Relaxed crystal structures

NaEuTa2O6 (Fm-3m), relaxed in r2SCAN:
{"group": "Fm-3m", "cell": {"a": 7.972}, "sites": [["Na", "4a", 0, 0, 0], ["Eu", "4b", 0.5, 0.5, 0.5], ["Ta", "8c", 0.25, 0.25, 0.25], ["O", "24d", 0, 0.25, 0.25]]}

KNaTa2O6 (Fm-3m), relaxed in r2SCAN:
{"group": "Fm-3m", "cell": {"a": 7.936}, "sites": [["Na", "4a", 0, 0, 0], ["K", "4b", 0.5, 0.5, 0.5], ["Ta", "8c", 0.25, 0.25, 0.25], ["O", "24d", 0, 0.25, 0.25]]}

NaW2O6 (Fm-3m), relaxed in r2SCAN:
{"group": "Fm-3m", "cell": {"a": 7.666}, "sites": [["Na", "4a", 0, 0, 0], ["W", "8c", 0.25, 0.25, 0.25], ["O", "24d", 0, 0.25, 0.25]]}

NaBa2ReO6 (Fm-3m), relaxed in r2SCAN:
{"group": "Fm-3m", "cell": {"a": 8.296}, "sites": [["Re", "4a", 0, 0, 0], ["Na", "4b", 0.5, 0.5, 0.5], ["Ba", "8c", 0.25, 0.25, 0.25], ["O", "24e", 0.226, 0, 0]]}

NaIrAl2 (Fm-3m), relaxed in r2SCAN:
{"group": "Fm-3m", "cell": {"a": 6.221}, "sites": [["Ir", "4a", 0, 0, 0], ["Na", "4b", 0.5, 0.5, 0.5], ["Al", "8c", 0.25, 0.25, 0.25]]}

NaMn2AcO6 (Fm-3m), relaxed in r2SCAN:
{"group": "Fm-3m", "cell": {"a": 7.581}, "sites": [["Na", "4a", 0, 0, 0], ["Ac", "4b", 0.5, 0.5, 0.5], ["Mn", "8c", 0.25, 0.25, 0.25], ["O", "24d", 0, 0.25, 0.25]]}

NaLi2Sb (Fm-3m), relaxed in r2SCAN:
{"group": "Fm-3m", "cell": {"a": 6.807}, "sites": [["Sb", "4a", 0, 0, 0], ["Na", "4b", 0.5, 0.5, 0.5], ["Li", "8c", 0.25, 0.25, 0.25]]}

Li3Ir (Fm-3m), relaxed in r2SCAN:
{"group": "Fm-3m", "cell": {"a": 5.925}, "sites": [["Ir", "4a", 0, 0, 0], ["Li", "4b", 0.5, 0.5, 0.5], ["Li", "8c", 0.25, 0.25, 0.25]]}

NaAcTi2O6 (Fm-3m), relaxed in r2SCAN:
{"group": "Fm-3m", "cell": {"a": 7.81}, "sites": [["Na", "4a", 0, 0, 0], ["Ac", "4b", 0.5, 0.5, 0.5], ["Ti", "8c", 0.25, 0.25, 0.25], ["O", "24d", 0, 0.25, 0.25]]}

RbNaTa2O6 (Fm-3m), relaxed in r2SCAN:
{"group": "Fm-3m", "cell": {"a": 7.981}, "sites": [["Na", "4a", 0, 0, 0], ["Rb", "4b", 0.5, 0.5, 0.5], ["Ta", "8c", 0.25, 0.25, 0.25], ["O", "24d", 0, 0.25, 0.25]]}

CsNaTa2O6 (Fm-3m), relaxed in r2SCAN:
{"group": "Fm-3m", "cell": {"a": 8.068}, "sites": [["Na", "4a", 0, 0, 0], ["Cs", "4b", 0.5, 0.5, 0.5], ["Ta", "8c", 0.25, 0.25, 0.25], ["O", "24d", 0, 0.25, 0.25]]}
